Relaxed point defects in N6Pm8Al3 (P21/m)

Each is one defect in a periodic cell, named by the atoms that it adds and removes. Nearby atoms may have rearranged, and its site needn't be the most stable one. Unless it was free, the lattice is the bulk crystal's, which may come from another functional.

One Al vacancy (Al11N24Pm32), relaxed in r2SCAN:
67
Lattice="6.2951 -7.2477 0.0003 12.5901 0 0.0007 25.1568 0 13.8876" pbc="T T T"
N 9.446 -7.238 0.003
N 6.297 -5.436 0.009
N 3.151 -3.619 0.003
N 9.446 -3.634 0.003
N 6.298 -1.813 0.003
N 12.593 -1.813 0.003
N 9.446 -0.006 0.003
Pm 8.376 -5.436 1.396
Pm 14.687 -5.436 1.405
Pm 11.561 -3.618 1.45
Pm 17.843 -3.617 1.449
Pm 8.375 -1.815 1.417
Pm 14.67 -1.81 1.418
Pm 5.266 -0.007 1.449
Pm 11.548 -0.009 1.449
N 10.521 -5.437 2.994
N 16.768 -5.437 2.989
N 13.63 -3.599 3.005
N 19.91 -3.615 3.019
N 10.507 -1.838 3.016
N 16.802 -1.787 3.016
N 7.335 -0.026 3.004
N 13.615 -0.01 3.019
Pm 22.029 -7.225 4.223
Pm 15.727 -3.605 4.242
Pm 22.029 -3.648 4.223
Pm 9.432 -0.02 4.242
Pm 12.631 -5.437 4.326
Pm 18.845 -5.436 4.325
Pm 12.58 -1.812 4.414
Pm 18.875 -1.814 4.413
Al 30.24 -7.232 6.928
Al 23.777 -6.807 6.925
Al 28.323 -5.435 6.947
Al 23.772 -4.079 6.925
Al 17.652 -3.639 6.928
Al 22.026 -1.938 6.947
Al 15.724 -1.69 6.947
Al 26.4 -7.229 6.966
Al 20.272 -6.801 6.969
Al 20.275 -4.072 6.969
Al 26.395 -3.648 6.966
Pm 18.879 -1.811 9.48
Pm 25.173 -1.814 9.48
Pm 25.202 -5.437 9.57
Pm 31.416 -5.437 9.568
Pm 34.61 -7.225 9.671
Pm 22.02 -3.648 9.671
Pm 28.322 -3.605 9.652
Pm 22.027 -0.02 9.652
N 27.28 -5.437 10.905
N 33.527 -5.436 10.9
N 24.138 -3.615 10.875
N 30.418 -3.599 10.889
N 27.247 -1.787 10.878
N 33.542 -1.838 10.879
N 24.124 -0.026 10.888
N 30.433 -0.01 10.876
Pm 26.205 -3.617 12.445
Pm 32.487 -3.618 12.444
Pm 26.192 -0.007 12.444
Pm 32.5 -0.009 12.445
Pm 29.361 -5.436 12.49
Pm 35.672 -5.436 12.498
Pm 29.378 -1.81 12.477
Pm 35.673 -1.815 12.477
N 37.752 -5.437 13.885
